Relaxed structures from a DFT study of the reaction HfCl3* → HfCl2* + Cl* (further dissociation; following HfCl4 → HfCl3* + Cl*; the grafted Hf is bonded to three O of the surface) on bare wurtzite ZnO(10-10)

They can include metastable forms and reference structures, such as a clean host or a free molecule. Learned potentials proposed many of the starting structures, and made any amorphous part.

A slab (Cl4HfO64Zn64), relaxed in r2SCAN+rVV10 with the first 64 atoms held:
133
Lattice="12.9027 0 0 0 10.3924 0 0 0 25" pbc="T T F"
O 1.611 1.972 6
O 4.837 1.972 6
O 8.062 1.972 6
O 11.288 1.972 6
O 1.611 7.168 6
O 4.837 7.168 6
O 8.062 7.168 6
O 11.288 7.168 6
Zn 1.607 0.163 6.344
Zn 4.833 0.163 6.344
Zn 8.059 0.163 6.344
Zn 11.284 0.163 6.344
Zn 1.607 5.359 6.344
Zn 4.833 5.359 6.344
Zn 8.059 5.359 6.344
Zn 11.284 5.359 6.344
Zn 3.224 2.578 6.815
Zn 6.45 2.578 6.815
Zn 9.676 2.578 6.815
Zn 12.901 2.578 6.815
Zn 3.224 7.774 6.815
Zn 6.45 7.774 6.815
Zn 9.676 7.774 6.815
Zn 12.901 7.774 6.815
O 3.22 4.541 6.964
O 6.446 4.541 6.964
O 9.672 4.541 6.964
O 12.897 4.541 6.964
O 3.22 9.737 6.964
O 6.446 9.737 6.964
O 9.672 9.737 6.964
O 12.897 9.737 6.964
O 0.003 1.941 8.765
O 3.228 1.941 8.765
O 6.454 1.941 8.765
O 9.68 1.941 8.765
O 0.003 7.137 8.765
O 3.228 7.137 8.765
O 6.454 7.137 8.765
O 9.68 7.137 8.765
Zn -0.001 5.179 8.878
Zn 3.225 5.179 8.878
Zn 6.45 5.179 8.878
Zn 9.676 5.179 8.878
Zn -0.001 10.376 8.878
Zn 3.225 10.376 8.878
Zn 6.45 10.376 8.878
Zn 9.676 10.376 8.878
Zn 1.616 2.556 9.675
Zn 4.841 2.556 9.675
Zn 8.067 2.556 9.675
Zn 11.293 2.556 9.675
Zn 1.616 7.752 9.675
Zn 4.841 7.752 9.675
Zn 8.067 7.752 9.675
Zn 11.293 7.752 9.675
O 1.612 4.53 9.758
O 4.838 4.53 9.758
O 8.064 4.53 9.758
O 11.289 4.53 9.758
O 1.612 9.726 9.758
O 4.838 9.726 9.758
O 8.064 9.726 9.758
O 11.289 9.726 9.758
O 1.609 1.945 11.542
O 1.631 7.159 11.539
O 4.856 1.942 11.567
O 8.093 1.938 11.593
O 11.289 1.934 11.56
Zn 1.565 5.213 11.577
Zn 4.881 5.185 11.609
O 8.06 7.145 11.614
O 11.269 7.129 11.556
O 4.829 7.151 11.593
Zn 11.259 10.349 11.628
Zn 1.605 10.374 11.605
Zn 4.874 10.357 11.621
Zn 8.071 5.164 11.656
Zn 11.278 5.162 11.66
Zn 8.066 10.341 11.652
Zn 3.22 2.589 12.399
Zn 12.895 2.649 12.382
O 3.207 4.548 12.426
Zn 6.472 2.564 12.475
Zn 9.716 2.563 12.535
Zn 12.896 7.742 12.452
Zn 3.208 7.79 12.497
Zn 6.433 7.769 12.543
O 0.008 9.722 12.481
O 3.225 9.748 12.487
O 6.438 4.531 12.574
O 9.674 4.527 12.567
O 0.027 4.581 12.57
Zn 9.704 7.757 12.555
O 6.448 9.735 12.569
O 9.672 9.726 12.555
O 0.058 1.984 14.238
Zn 3.084 5.293 14.177
O 3.222 1.912 14.278
O 0.117 7.117 14.275
Zn 12.783 10.302 14.336
O 6.445 1.902 14.405
O 3.056 7.241 14.421
Zn 3.353 10.243 14.362
O 9.775 1.92 14.459
Zn 9.714 5.138 14.529
Zn 0.093 5.158 14.533
Zn 6.43 5.163 14.503
O 6.379 7.124 14.467
O 9.758 7.119 14.475
Zn 6.431 10.282 14.537
Zn 9.68 10.309 14.521
Zn 8.108 2.688 14.986
Zn 8.08 7.869 15.021
Zn 4.841 2.657 15.065
O 4.662 4.554 15.173
O 11.299 9.659 15.233
O 1.774 4.173 15.343
O 8.042 4.516 15.28
O 11.364 4.538 15.259
Zn 11.447 7.769 15.326
O 4.823 9.641 15.336
O 8.06 9.703 15.311
O 1.621 10.269 15.305
Zn 11.344 2.667 15.358
Zn 4.74 7.75 15.391
Zn 1.499 8.081 15.369
Hf 1.581 2.059 15.467
Zn 3.314 4.672 16.653
Cl 0.167 7.603 17.165
Cl 12.684 2.065 17.252
Cl 3.504 2.469 17.377
Cl 3.9 6.686 17.425

A slab (Cl4HfO64Zn64), relaxed in r2SCAN+rVV10 with the first 64 atoms held:
133
Lattice="12.9027 0 0 0 10.3924 0 0 0 25" pbc="T T F"
O 1.611 1.972 6
O 4.837 1.972 6
O 8.062 1.972 6
O 11.288 1.972 6
O 1.611 7.168 6
O 4.837 7.168 6
O 8.062 7.168 6
O 11.288 7.168 6
Zn 1.607 0.163 6.344
Zn 4.833 0.163 6.344
Zn 8.059 0.163 6.344
Zn 11.284 0.163 6.344
Zn 1.607 5.359 6.344
Zn 4.833 5.359 6.344
Zn 8.059 5.359 6.344
Zn 11.284 5.359 6.344
Zn 3.224 2.578 6.815
Zn 6.45 2.578 6.815
Zn 9.676 2.578 6.815
Zn 12.901 2.578 6.815
Zn 3.224 7.774 6.815
Zn 6.45 7.774 6.815
Zn 9.676 7.774 6.815
Zn 12.901 7.774 6.815
O 3.22 4.541 6.964
O 6.446 4.541 6.964
O 9.672 4.541 6.964
O 12.897 4.541 6.964
O 3.22 9.737 6.964
O 6.446 9.737 6.964
O 9.672 9.737 6.964
O 12.897 9.737 6.964
O 0.003 1.941 8.765
O 3.228 1.941 8.765
O 6.454 1.941 8.765
O 9.68 1.941 8.765
O 0.003 7.137 8.765
O 3.228 7.137 8.765
O 6.454 7.137 8.765
O 9.68 7.137 8.765
Zn -0.001 5.179 8.878
Zn 3.225 5.179 8.878
Zn 6.45 5.179 8.878
Zn 9.676 5.179 8.878
Zn -0.001 10.376 8.878
Zn 3.225 10.376 8.878
Zn 6.45 10.376 8.878
Zn 9.676 10.376 8.878
Zn 1.616 2.556 9.675
Zn 4.841 2.556 9.675
Zn 8.067 2.556 9.675
Zn 11.293 2.556 9.675
Zn 1.616 7.752 9.675
Zn 4.841 7.752 9.675
Zn 8.067 7.752 9.675
Zn 11.293 7.752 9.675
O 1.612 4.53 9.758
O 4.838 4.53 9.758
O 8.064 4.53 9.758
O 11.289 4.53 9.758
O 1.612 9.726 9.758
O 4.838 9.726 9.758
O 8.064 9.726 9.758
O 11.289 9.726 9.758
O 1.607 1.934 11.538
O 1.629 7.165 11.545
O 4.859 1.935 11.562
O 8.091 1.943 11.594
O 11.283 1.924 11.554
Zn 1.564 5.216 11.575
Zn 4.891 5.192 11.6
O 8.057 7.141 11.608
O 11.273 7.133 11.557
O 4.828 7.157 11.594
Zn 8.068 10.348 11.649
Zn 11.274 10.34 11.641
Zn 1.602 10.364 11.613
Zn 4.863 10.351 11.63
Zn 8.071 5.16 11.654
Zn 11.275 5.164 11.656
Zn 3.221 2.573 12.393
Zn 12.892 2.625 12.382
O 3.216 4.536 12.387
Zn 6.468 2.565 12.476
Zn 9.718 2.562 12.535
O 0.024 4.564 12.545
Zn 3.208 7.804 12.491
Zn 6.436 7.775 12.537
Zn 9.698 7.758 12.542
Zn 12.896 7.754 12.458
O 0.015 9.729 12.529
O 3.218 9.759 12.525
O 6.439 4.534 12.576
O 9.674 4.527 12.564
O 6.45 9.738 12.563
O 9.673 9.726 12.552
Zn 3.13 5.227 14.147
O 0.032 2.038 14.254
O 3.222 1.981 14.285
O 0.075 7.056 14.263
O 6.443 1.909 14.406
O 3.088 7.189 14.4
Zn 3.305 10.278 14.411
Zn 12.838 10.297 14.409
O 9.767 1.92 14.457
Zn 0.064 5.088 14.5
Zn 9.698 5.143 14.523
Zn 6.442 5.171 14.504
O 6.384 7.132 14.461
O 9.74 7.123 14.461
Zn 6.427 10.293 14.526
Zn 9.69 10.313 14.515
Zn 8.106 2.687 14.99
Zn 8.077 7.891 15.016
Zn 4.847 2.667 15.081
O 4.689 4.568 15.202
O 11.307 9.655 15.23
O 1.782 4.27 15.342
O 8.04 4.515 15.29
O 11.335 4.548 15.274
Zn 11.431 7.77 15.288
O 4.814 9.653 15.314
O 8.06 9.722 15.306
O 1.628 0.071 15.372
Zn 11.323 2.673 15.371
Zn 1.534 7.661 15.422
Zn 4.754 7.769 15.374
Hf 1.564 2.117 15.487
Zn 3.321 4.715 16.659
Cl 0.185 7.617 17.178
Cl 12.664 2.163 17.28
Cl 3.484 2.531 17.403
Cl 3.858 6.751 17.413

A slab (Cl4HfO64Zn64), relaxed in r2SCAN+rVV10 with the first 64 atoms held:
133
Lattice="12.9027 0 0 0 10.3924 0 0 0 25" pbc="T T F"
O 1.611 1.972 6
O 4.837 1.972 6
O 8.062 1.972 6
O 11.288 1.972 6
O 1.611 7.168 6
O 4.837 7.168 6
O 8.062 7.168 6
O 11.288 7.168 6
Zn 1.607 0.163 6.344
Zn 4.833 0.163 6.344
Zn 8.059 0.163 6.344
Zn 11.284 0.163 6.344
Zn 1.607 5.359 6.344
Zn 4.833 5.359 6.344
Zn 8.059 5.359 6.344
Zn 11.284 5.359 6.344
Zn 3.224 2.578 6.815
Zn 6.45 2.578 6.815
Zn 9.676 2.578 6.815
Zn 12.901 2.578 6.815
Zn 3.224 7.774 6.815
Zn 6.45 7.774 6.815
Zn 9.676 7.774 6.815
Zn 12.901 7.774 6.815
O 3.22 4.541 6.964
O 6.446 4.541 6.964
O 9.672 4.541 6.964
O 12.897 4.541 6.964
O 3.22 9.737 6.964
O 6.446 9.737 6.964
O 9.672 9.737 6.964
O 12.897 9.737 6.964
O 0.003 1.941 8.765
O 3.228 1.941 8.765
O 6.454 1.941 8.765
O 9.68 1.941 8.765
O 0.003 7.137 8.765
O 3.228 7.137 8.765
O 6.454 7.137 8.765
O 9.68 7.137 8.765
Zn -0.001 5.179 8.878
Zn 3.225 5.179 8.878
Zn 6.45 5.179 8.878
Zn 9.676 5.179 8.878
Zn -0.001 10.376 8.878
Zn 3.225 10.376 8.878
Zn 6.45 10.376 8.878
Zn 9.676 10.376 8.878
Zn 1.616 2.556 9.675
Zn 4.841 2.556 9.675
Zn 8.067 2.556 9.675
Zn 11.293 2.556 9.675
Zn 1.616 7.752 9.675
Zn 4.841 7.752 9.675
Zn 8.067 7.752 9.675
Zn 11.293 7.752 9.675
O 1.612 4.53 9.758
O 4.838 4.53 9.758
O 8.064 4.53 9.758
O 11.289 4.53 9.758
O 1.612 9.726 9.758
O 4.838 9.726 9.758
O 8.064 9.726 9.758
O 11.289 9.726 9.758
O 1.613 1.949 11.553
O 4.813 1.939 11.556
O 8.095 1.952 11.589
O 11.267 1.957 11.587
Zn 1.634 5.177 11.63
Zn 4.808 5.179 11.594
Zn 8.106 5.167 11.606
O 1.651 7.143 11.58
O 4.829 7.14 11.561
O 8.07 7.141 11.56
O 11.287 7.133 11.581
Zn 1.617 10.367 11.627
Zn 4.826 10.362 11.623
Zn 8.089 10.376 11.636
Zn 11.274 10.372 11.629
Zn 11.263 5.152 11.651
Zn 3.221 2.635 12.435
Zn 12.897 2.634 12.418
O 6.446 4.459 12.356
Zn 6.442 7.849 12.41
Zn 6.443 2.491 12.498
O 0.015 4.59 12.538
Zn 0.019 7.74 12.456
Zn 9.669 7.795 12.476
O 3.217 9.693 12.516
O 12.901 9.708 12.501
O 6.454 9.793 12.523
Zn 9.676 2.563 12.594
O 9.66 4.532 12.58
O 3.24 4.594 12.605
Zn 3.259 7.726 12.555
O 9.684 9.758 12.577
Zn 6.419 5.182 14.107
O 6.429 7.119 14.238
O 3.184 1.946 14.286
O 0.039 1.966 14.278
O 6.394 1.946 14.399
O 0.114 7.146 14.421
O 9.656 7.099 14.375
Zn 3.354 10.331 14.387
Zn 12.795 10.363 14.372
Zn 9.659 0 14.546
O 9.67 2.004 14.546
Zn 0.029 5.143 14.472
Zn 3.264 5.145 14.548
Zn 9.643 5.121 14.52
O 3.219 7.131 14.515
Zn 6.451 10.355 14.497
Zn 8.014 7.896 15.002
Zn 11.301 7.86 14.962
Zn 1.658 8.166 15.011
O 1.644 4.216 15.19
O 1.614 10.044 15.241
Zn 7.994 2.649 15.312
O 4.962 4.5 15.298
O 7.906 4.623 15.269
O 11.302 4.57 15.252
Zn 4.928 7.791 15.341
O 4.854 9.666 15.271
O 8.054 9.719 15.301
O 11.286 9.688 15.263
Zn 4.819 2.549 15.37
Zn 11.32 2.684 15.375
Hf 1.608 2.313 15.498
Zn 6.435 4.81 16.672
Cl 12.646 2.087 17.245
Cl 3.442 2.099 17.257
Cl 5.925 6.89 17.349
Cl 7.009 2.776 17.511
